Relaxed surfaces of HfW2N4 (Pnnm)

Miller indices refer to the conventional cell with roughly a = 10.8 Å, b = 5.0 Å, c = 3.0 Å. A slab's termination, or an adsorbate's site, needn't be the most stable one. Unless it was free, the lattice is the bulk crystal's, which may come from another functional.

A (100) slab (4 Hf, 16 N and 8 W atoms), relaxed in r2SCAN:
28
Lattice="5.7896 0 0 2.7549 5.0922 0 0 0 25.7271" pbc="T T F"
Hf 5.61 5.069 7.813
N 1.4 0.799 8.872
N 4.243 0.803 8.918
N 5.641 3.397 8.872
N 2.723 3.348 9.04
W 5.7 1.671 10.079
W 2.775 1.691 10.237
W 4.149 4.198 10.18
W 7.08 4.182 10.237
N 1.324 0.82 11.392
N 5.624 3.321 11.392
N 4.298 0.836 11.487
N 2.755 3.367 11.556
Hf 5.785 0.008 12.864
Hf 4.277 2.538 12.864
N 5.764 1.71 14.24
N 4.272 4.271 14.171
N 2.948 1.726 14.335
N 7.193 4.318 14.335
W 1.498 0.855 15.49
W 2.878 3.44 15.547
W 5.737 3.457 15.49
W 4.362 0.875 15.648
N 4.304 4.29 16.687
N 5.819 1.743 16.809
N 2.872 1.747 16.855
N 7.176 4.241 16.855
Hf 1.417 2.57 17.914

A (100) slab (2 Hf, 8 N and 4 W atoms), relaxed in r2SCAN with the first 7 atoms held:
14
Lattice="2.9639 0 0 0 4.9734 0 0 0 24.3806" pbc="T T F"
W 1.482 0.755 10.118
W 0 3.242 10.245
N 0 1.551 11.39
N 1.482 4.106 11.517
Hf 0 0 12.864
N 1.482 0.868 14.21
N 0 3.423 14.337
Hf 1.482 2.615 7.59
N 0 1.602 8.837
N 1.482 4.071 8.937
W 0 1.745 15.565
W 1.482 4.201 15.646
N 1.482 0.895 16.649
N 0 3.315 16.729

A (110) slab (6 Hf, 24 N and 12 W atoms), relaxed in r2SCAN:
42
Lattice="2.9639 0 0 0 11.8239 0 0 0 28.0774" pbc="T T F"
N 1.482 4.704 7.301
W 0 5.732 7.82
N 1.482 10.686 8.291
N 0 7.613 8.675
W 1.482 0.515 9.198
N 0 2.071 9.256
Hf 0 9.65 9.371
Hf 1.482 3.673 9.506
N 0 5.31 9.829
W 1.482 6.864 10.02
N 0 11.618 10.441
N 1.482 8.823 10.828
W 0 1.617 11.396
N 1.482 3.114 11.521
N 1.482 6.587 12.022
W 0 8.078 12.183
N 1.482 0.869 12.711
N 0 9.824 13.245
W 1.482 2.818 13.572
N 0 4.328 13.82
Hf 0 0 14.039
Hf 1.482 5.912 14.039
N 0 7.496 14.258
W 1.482 9.006 14.505
N 0 2 14.832
N 1.482 10.955 15.366
W 0 3.746 15.895
N 1.482 5.237 16.055
N 1.482 8.71 16.557
W 0 10.207 16.682
N 1.482 3.001 17.249
N 0 0.206 17.637
W 1.482 4.96 18.058
N 0 6.514 18.248
Hf 1.482 8.15 18.572
Hf 0 2.174 18.707
N 0 9.753 18.821
W 1.482 11.308 18.88
N 0 4.211 19.403
N 1.482 1.138 19.786
W 0 6.092 20.257
N 1.482 7.12 20.777

A (211) slab (10 Hf, 40 N and 20 W atoms), relaxed in r2SCAN:
70
Lattice="5.7896 0 0 -2.7549 11.8744 0 0 0 26.8985" pbc="T T F"
N 1.631 6.409 7.568
N 1.637 10.152 8.053
N 4.49 3.882 8.641
W 0.234 5.336 8.592
W 3.04 5.417 8.642
N 1.664 3.883 8.782
Hf 1.745 8.283 8.782
Hf 3.204 2.188 8.872
N 1.588 0.59 9.026
N 4.382 0.594 9.048
W 0.169 10.958 9.249
W 3.016 11.034 9.249
N -1.25 6.123 9.808
N 1.653 6.182 9.98
N 0.176 8.983 10.11
N 3.02 9.118 10.154
W 4.497 4.197 10.791
N 3.018 2.673 10.934
W 1.6 4.275 10.873
Hf 1.472 1.123 11.09
N 0.153 2.78 11.071
Hf 0.171 7.067 11.138
N 0.092 11.297 11.238
N 3.049 11.405 11.312
W -1.342 9.775 11.45
W 1.553 9.885 11.52
N 3.062 4.924 12.131
N 0.113 5.078 12.142
N -1.359 7.9 12.477
N 1.476 8.035 12.504
W 3.001 3.057 13.078
W 0.098 3.183 13.139
N 1.498 1.57 13.274
Hf 0 0 13.449
N 4.452 1.663 13.375
Hf -1.377 5.937 13.449
N -1.417 10.212 13.523
N 1.537 10.305 13.625
W 2.937 8.692 13.76
W 0.033 8.817 13.821
N 1.559 3.839 14.395
N 4.394 3.974 14.422
N 2.922 6.796 14.757
N -0.028 6.95 14.768
W 1.482 1.99 15.378
W 4.377 2.1 15.448
N -0.014 0.469 15.586
N 2.943 0.578 15.661
Hf 2.864 4.808 15.76
N 2.882 9.094 15.827
Hf 1.562 10.752 15.809
W 1.435 7.6 16.026
N 0.017 9.201 15.965
W -1.462 7.677 16.108
N 0.014 2.757 16.744
N 2.859 2.892 16.788
N 1.382 5.693 16.919
N 4.285 5.751 17.09
W 0.018 0.841 17.649
W 2.866 0.916 17.65
N -1.347 11.281 17.851
N 1.447 11.285 17.872
Hf -0.169 9.687 18.027
Hf 1.289 3.592 18.116
N 1.37 7.991 18.117
W -0.005 6.457 18.257
W 2.801 6.539 18.307
N -1.455 7.993 18.257
N 1.398 1.722 18.846
N 1.404 5.465 19.33

A (011) slab (8 Hf, 32 N and 16 W atoms), relaxed in r2SCAN:
56
Lattice="5.7896 0 0 0 10.7271 0 0 0 25.9572" pbc="T T F"
W 2.935 2.623 7.673
W 0.04 2.74 7.673
N 1.467 1.401 8.35
N 4.362 3.963 8.35
N 4.433 1.423 8.356
N 1.538 3.94 8.356
Hf 3.039 5.385 9.222
Hf 0.145 10.705 9.222
N 4.219 6.887 9.907
N 1.324 9.203 9.907
N 1.463 6.641 10.021
N 4.358 9.45 10.021
W 1.463 2.651 10.098
W 4.358 2.712 10.098
W 5.692 8.02 10.745
W 2.797 8.071 10.745
N 5.787 1.321 10.877
N 2.892 4.042 10.877
N 2.907 1.497 10.966
N 0.013 3.867 10.966
Hf 1.342 5.381 11.678
Hf 4.237 10.71 11.678
N 5.66 6.719 12.487
N 2.708 6.86 12.452
N 5.603 9.23 12.452
N 2.766 9.371 12.487
W 5.756 2.608 12.643
W 2.861 2.755 12.643
W 4.166 7.972 13.314
W 1.271 8.119 13.314
N 4.262 1.356 13.47
N 1.424 1.497 13.505
N 4.319 3.867 13.505
N 1.367 4.008 13.47
Hf 2.791 0.017 14.279
Hf 5.685 5.346 14.279
N 1.225 6.861 14.991
N 4.12 9.23 14.991
N 4.135 6.685 15.08
N 1.24 9.406 15.08
W 1.335 2.707 15.212
W 4.23 2.656 15.212
N 2.669 1.277 15.936
N 5.564 4.086 15.936
W 2.669 8.015 15.859
W 5.564 8.076 15.859
N 5.703 1.524 16.051
N 2.809 3.84 16.051
Hf 1.093 0.022 16.735
Hf 3.988 5.342 16.735
N 2.665 6.764 17.607
N 5.489 6.787 17.602
N 2.594 9.304 17.602
N 5.56 9.326 17.607
W 1.197 7.987 18.284
W 4.092 8.104 18.284
